Relaxed crystal structures

TcIrAl2 (Fm-3m), relaxed in r2SCAN:
{"group": "Fm-3m", "cell": {"a": 6.013}, "sites": [["Al", "8c", 0.25, 0.25, 0.25], ["Ir", "4a", 0, 0, 0], ["Tc", "4b", 0.5, 0.5, 0.5]]}

TcIrSi2 (Fm-3m), relaxed in r2SCAN:
{"group": "Fm-3m", "cell": {"a": 5.886}, "sites": [["Si", "8c", 0.25, 0.25, 0.25], ["Ir", "4a", 0, 0, 0], ["Tc", "4b", 0.5, 0.5, 0.5]]}

Ta2TcMn (Fm-3m), relaxed in r2SCAN:
{"group": "Fm-3m", "cell": {"a": 6.227}, "sites": [["Ta", "8c", 0.25, 0.25, 0.25], ["Mn", "4a", 0, 0, 0], ["Tc", "4b", 0.5, 0.5, 0.5]]}

Ta2ReTc (P4/mmm), relaxed in r2SCAN:
{"group": "P4/mmm", "cell": {"a": 3.179, "c": 6.359}, "sites": [["Re", "1a", 0, 0, 0], ["Tc", "1b", 0, 0, 0.5], ["Ta", "2h", 0.5, 0.5, 0.2508]]}

Ta2ReTc (P4/mmm), relaxed in r2SCAN:
{"group": "P4/mmm", "cell": {"a": 4.497, "c": 3.179}, "sites": [["Re", "1a", 0, 0, 0], ["Tc", "1c", 0.5, 0.5, 0], ["Ta", "2e", 0, 0.5, 0.5]]}
